Relaxed crystal structures

La6IrCu (Amm2), relaxed in r2SCAN:
{"group": "Amm2", "cell": {"a": 10.244, "b": 3.937, "c": 12.556}, "sites": [["Ir", "2a", 0, 0, 0.742], ["La", "2a", 0, 0, 0.4161], ["La", "4c", 0.1806, 0, 0.15], ["Cu", "2b", 0.5, 0, 0.2741], ["La", "2b", 0.5, 0, 0.5865], ["La", "4c", 0.3126, 0, 0.8696]]}

Zr4CuSi (I422), relaxed in r2SCAN:
{"group": "I422", "cell": {"a": 6.603, "c": 5.309}, "sites": [["Cu", "2a", 0, 0, 0], ["Si", "2b", 0, 0, 0.5], ["Zr", "8j", 0.1567, 0.6567, 0.25]]}

Ti6CuAl (Pm-3), relaxed in r2SCAN:
{"group": "Pm-3", "cell": {"a": 5.035}, "sites": [["Cu", "1a", 0, 0, 0], ["Al", "1b", 0.5, 0.5, 0.5], ["Ti", "6f", 0.2447, 0, 0.5]]}

La5MgPtCu (Amm2), relaxed in PBE:
{"group": "Amm2", "cell": {"a": 9.719, "b": 3.918, "c": 12.458}, "sites": [["Pt", "2a", 0, 0, 0.742], ["La", "2a", 0, 0, 0.4294], ["La", "4c", 0.1997, 0, 0.1463], ["Cu", "2b", 0.5, 0, 0.2482], ["Mg", "2b", 0.5, 0, 0.5884], ["La", "4c", 0.3228, 0, 0.877]]}

Sc4RuCu (I422), relaxed in PBE:
{"group": "I422", "cell": {"a": 6.519, "c": 5.642}, "sites": [["Cu", "2a", 0, 0, 0], ["Ru", "2b", 0, 0, 0.5], ["Sc", "8j", 0.1735, 0.6735, 0.25]]}

La5RhCuAl (Amm2), relaxed in PBE:
{"group": "Amm2", "cell": {"a": 9.755, "b": 3.844, "c": 11.949}, "sites": [["Rh", "2a", 0, 0, 0.742], ["La", "2a", 0, 0, 0.4222], ["La", "4c", 0.1977, 0, 0.1418], ["Cu", "2b", 0.5, 0, 0.2285], ["Al", "2b", 0.5, 0, 0.5916], ["La", "4c", 0.3316, 0, 0.8805]]}

La5MgPdCu (Amm2), relaxed in r2SCAN:
{"group": "Amm2", "cell": {"a": 9.762, "b": 3.886, "c": 12.457}, "sites": [["Pd", "2a", 0, 0, 0.742], ["La", "2a", 0, 0, 0.4331], ["La", "4c", 0.2016, 0, 0.1464], ["Cu", "2b", 0.5, 0, 0.2503], ["Mg", "2b", 0.5, 0, 0.5933], ["La", "4c", 0.3247, 0, 0.8793]]}

Zr4CuGe (I422), relaxed in r2SCAN:
{"group": "I422", "cell": {"a": 6.601, "c": 5.409}, "sites": [["Cu", "2a", 0, 0, 0], ["Ge", "2b", 0, 0, 0.5], ["Zr", "8j", 0.1563, 0.6563, 0.25]]}

CaLa5PtCu (Amm2), relaxed in r2SCAN:
{"group": "Amm2", "cell": {"a": 10.182, "b": 3.98, "c": 12.751}, "sites": [["Pt", "2a", 0, 0, 0.742], ["La", "2a", 0, 0, 0.4236], ["La", "4c", 0.1853, 0, 0.1516], ["Cu", "2b", 0.5, 0, 0.2698], ["Ca", "2b", 0.5, 0, 0.5892], ["La", "4c", 0.3148, 0, 0.8676]]}

Zr3NbCuAl (C2), relaxed in PBE:
{"group": "C2", "cell": {"a": 4.925, "b": 9.687, "c": 5.345, "beta": 115.72}, "sites": [["Cu", "2a", 0, 0, 0], ["Al", "2a", 0, 0.5007, 0], ["Nb", "2b", 0, 0.4006, 0.5], ["Zr", "2b", 0, 0.0927, 0.5], ["Zr", "4c", 0.3454, 0.2543, 0.1932]]}

Zr6CuGa (Pm-3), relaxed in r2SCAN:
{"group": "Pm-3", "cell": {"a": 5.458}, "sites": [["Cu", "1a", 0, 0, 0], ["Ga", "1b", 0.5, 0.5, 0.5], ["Zr", "6f", 0.2477, 0, 0.5]]}

Hf4CuGe (I422), relaxed in r2SCAN:
{"group": "I422", "cell": {"a": 6.546, "c": 5.293}, "sites": [["Cu", "2a", 0, 0, 0], ["Ge", "2b", 0, 0, 0.5], ["Hf", "8j", 0.1567, 0.6567, 0.25]]}
